Relaxed point defects in Gd3Ga5O12 (Ia-3d)

Each is one defect in a periodic cell, named by the atoms that it adds and removes. Nearby atoms may have rearranged, and its site needn't be the most stable one. Unless it was free, the lattice is the bulk crystal's, which may come from another functional.

One interstitial He atom (Ga20Gd12HeO48), relaxed in r2SCAN with the lattice free:
81
Lattice="6.1979 6.1958 -6.1958 6.1957 6.198 6.1958 6.1935 -6.1936 6.1936" pbc="T T T"
O 7.445 3.755 -3.461
Gd 7.749 6.185 -3.1
O 9.65 4.94 -2.436
O 5.855 5.52 -1.844
Gd 6.199 3.086 -1.553
O 8.633 2.742 -1.261
O 9.969 8.927 -1.255
O 3.775 3.436 -1.246
O 8.054 6.537 -0.67
O 11.728 4.33 -0.358
Gd 3.1 1.536 -0.003
Ga 9.3 1.546 -0.017
Gd 9.298 4.635 -0.006
Ga 6.203 6.179 -0.003
Ga 9.309 7.724 -0.008
O 5.525 1.843 0.347
O 11.727 10.53 0.348
O 6.868 4.332 0.356
O 8.048 0.373 0.634
O 1.854 -0.372 0.666
O 10.554 6.529 0.66
O 9.962 2.734 1.239
Ga 6.197 3.083 1.544
Gd 12.393 3.086 1.544
Ga 12.392 9.281 1.546
O 5.813 -0.65 1.845
O 12.041 0.656 1.849
O 12.754 5.516 1.848
O 3.444 1.245 2.431
O 8.937 4.939 2.425
O 9.68 -1.259 2.454
O 7.445 2.417 2.742
O 4.952 3.752 2.74
O 11.152 8.609 2.743
Ga 4.64 0 3.098
Gd 7.746 0.016 3.121
Ga 10.853 -0.007 3.105
Ga 3.097 3.086 3.09
Ga 9.296 3.091 3.09
Ga 7.749 6.188 3.096
Gd 10.846 6.185 3.093
Ga 13.942 6.187 3.097
Ga 9.303 9.277 3.1
O 13.637 2.421 3.446
O 11.137 3.751 3.438
O 7.445 -2.471 3.478
O 9.65 1.241 3.765
O 15.14 4.939 3.762
O 8.945 7.427 3.768
O 5.843 0.66 4.346
O 6.553 5.518 4.341
O 12.746 6.859 4.336
Gd 6.202 3.091 4.643
Ga 12.382 3.083 4.633
Ga 6.193 -3.121 4.651
O 8.629 3.442 4.945
O 8.048 -0.362 5.522
O 10.538 5.834 5.518
O 16.744 6.541 5.519
O 6.86 -4.366 5.846
O 11.722 1.836 5.836
O 13.032 4.336 5.806
Ga 9.296 -1.56 6.187
Ga 6.197 -0.015 6.196
Gd 9.291 1.539 6.195
Ga 9.299 4.637 6.19
Gd 15.519 4.637 6.163
Ga 6.203 6.185 6.196
Ga 12.388 6.191 6.186
O 6.864 1.84 6.546
O 10.541 -0.365 6.857
O 8.625 -2.749 7.436
O 14.852 2.704 7.439
O 9.964 3.439 7.439
Gd 12.366 3.061 7.74
He 13.942 4.637 7.74
O 12.744 0.66 8.041
O 8.94 1.237 8.623
Gd 10.843 -0.014 9.285
Ga 9.29 3.092 9.289
O 11.141 2.417 9.644

One interstitial Mg atom (Ga20Gd12MgO48), relaxed in r2SCAN with the lattice free:
81
Lattice="6.2232 6.1715 -6.2178 6.231 6.1962 6.2501 6.2404 -6.2131 -6.2424" pbc="T T T"
O 12.112 0.614 -10.586
Ga 10.932 -0.065 -9.322
Ga 15.504 3.08 -9.263
Ga 9.379 3.041 -9.184
O 13.701 2.362 -8.909
O 9.797 1.174 -8.569
Ga 12.472 3.082 -7.737
O 8.73 3.455 -7.385
O 8.148 -0.441 -6.822
O 6.906 -4.39 -6.583
O 11.84 1.859 -6.527
O 13.141 4.341 -6.539
Ga 9.45 -1.656 -6.165
Ga 6.259 -0.039 -6.186
Ga 12.503 0.024 -6.183
Gd 9.34 1.52 -6.168
Ga 9.375 4.648 -6.15
Gd 15.585 4.614 -6.184
Ga 6.294 6.115 -6.205
Ga 12.46 6.145 -6.218
O 6.926 1.804 -5.871
O 14.39 6.65 -5.574
O 10.64 -0.213 -5.467
O 8.111 5.833 -5.494
O 14.89 2.717 -4.958
O 8.47 -2.768 -4.902
O 10.039 3.448 -4.905
Ga 6.252 3.053 -4.686
Gd 6.241 -3.132 -4.642
Gd 12.436 3.092 -4.618
O 6.558 -0.669 -4.344
O 12.859 0.644 -4.322
O 12.165 5.534 -4.321
O 15.937 4.933 -3.797
O 8.976 1.251 -3.723
O 9.721 7.455 -3.749
O 4.981 2.397 -3.508
O 7.471 3.747 -3.454
Ga 15.541 3.028 -3.153
O 13.828 8.469 -3.207
Gd 4.662 -0.012 -3.097
Ga 7.766 -0.003 -3.101
Gd 10.923 0.008 -3.078
Ga 9.329 3.098 -3.086
Gd 7.8 6.191 -3.078
Ga 10.93 6.198 -3.101
Gd 14.068 6.113 -2.935
O 4.996 -2.465 -2.739
O 11.183 2.413 -2.682
O 13.677 3.719 -2.744
O 2.754 1.19 -2.454
O 8.946 -1.233 -2.394
O 9.705 4.951 -2.429
O 6.557 0.656 -1.864
O 5.895 5.506 -1.801
O 12.099 6.775 -1.781
Gd 6.148 3.101 -1.615
Gd 12.472 9.246 -1.581
Ga 12.471 3.065 -1.513
O 3.664 3.412 -1.412
O 8.664 2.735 -1.214
O 9.974 8.926 -1.187
O 10.705 0.266 -0.693
O 4.374 -0.317 -0.615
O 8.098 6.52 -0.611
O 11.78 4.29 -0.293
Ga 9.55 1.507 -0.145
Gd 3.076 1.591 -0.007
Gd 9.406 4.678 0.006
Ga 9.342 7.729 0.055
O 5.793 1.824 0.388
O 11.814 10.501 0.388
O 6.9 4.265 0.49
O 10.6 6.54 0.714
Mg 7.543 2.408 1.134
Ga 5.156 3.588 1.111
O 9.81 2.71 1.248
O 9.024 4.884 2.49
O 4.91 3.823 2.931
Ga 7.806 6.123 3.136
O 6.628 5.497 4.406

One interstitial Cl atom (ClGa20Gd12O48, net moment 1 μB), relaxed in r2SCAN with the lattice free:
81
Lattice="-6.187 -6.2421 6.2257 6.1665 -6.2396 -6.2438 6.2148 -6.2215 6.2742" pbc="T T T"
O 7.364 -8.653 -3.538
Ga 4.562 -6.174 -3.089
O 3.325 -4.927 -2.466
O 5.761 -6.929 -1.878
Gd 5.911 -9.243 -1.619
O 3.637 -9.023 -1.25
O 2.357 -2.688 -1.322
Cl 8.527 -9.928 -1.209
O 1.78 -6.569 -0.713
O 0.481 -10.578 -0.363
Gd 3.043 -4.632 -0.099
Ga 6.157 -12.404 -0.026
Gd 2.965 -10.876 0.001
Ga 3.031 -7.748 -0.044
O 5.504 -10.553 0.309
O 6.823 -8.02 0.312
O 0.628 -4.349 0.273
Ga 9.678 -11.156 0.475
O 1.673 -12.786 0.623
O 4.29 -6.54 0.576
O 8.109 -12.143 0.76
O 2.391 -8.942 1.218
O 11.026 -12.202 1.32
Ga 6.199 -9.303 1.498
Ga -0.042 -3.103 1.481
Gd 0.025 -9.157 1.562
O 5.789 -13.073 1.816
O 0.299 -6.789 1.818
O 2.694 -4.901 2.326
O 3.376 -11.187 2.412
O -0.201 -11.116 2.62
O 9.538 -13.754 2.68
O 7.432 -9.953 2.709
O 4.922 -8.645 2.688
O -1.303 -3.749 2.695
Gd 4.598 -6.173 3.024
Gd 1.519 -12.451 3.14
Gd 7.688 -12.472 3.114
Ga 4.595 -12.427 3.07
Ga 3.102 -9.266 3.078
Gd -1.596 -6.163 3.112
Ga 1.514 -6.142 3.077
O 7.314 -14.928 3.465
O -1.297 -8.542 3.491
O 1.331 -9.781 3.564
O 3.419 -13.728 3.71
O 2.718 -7.402 3.702
O -3.531 -4.928 3.732
O 5.775 -11.764 4.341
O 6.542 -6.874 4.281
O 0.287 -5.554 4.342
Gd 6.159 -9.344 4.605
Ga 6.05 -15.564 4.661
Ga -0.045 -9.26 4.653
O 3.762 -9.655 4.931
O 4.301 -5.854 5.269
O 1.837 -12.063 5.511
O -1.944 -6.479 5.555
O -0.684 -10.559 5.822
O 5.463 -14.256 5.858
O 0.623 -8.003 5.87
Ga -3.204 -7.702 6.128
Ga 6.123 -6.244 6.077
Ga -0.034 -12.419 6.183
Ga 6.156 -12.397 6.21
Ga 3.063 -10.829 6.177
Gd 3.113 -7.746 6.172
Gd 3.098 -13.908 6.318
O 5.531 -8.155 6.473
O 4.301 -12.023 6.884
O -2.459 -8.907 7.322
O 2.405 -9.635 7.439
O 3.794 -15.8 7.541
Gd 0.006 -9.29 7.74
O 0.339 -11.736 8.021
O 2.733 -13.642 8.651
Ga -3.086 -9.239 9.074
Ga 1.521 -12.396 9.281
Ga 3.089 -15.513 9.366
Ga 3.007 -9.321 9.355
O -1.303 -9.936 9.595
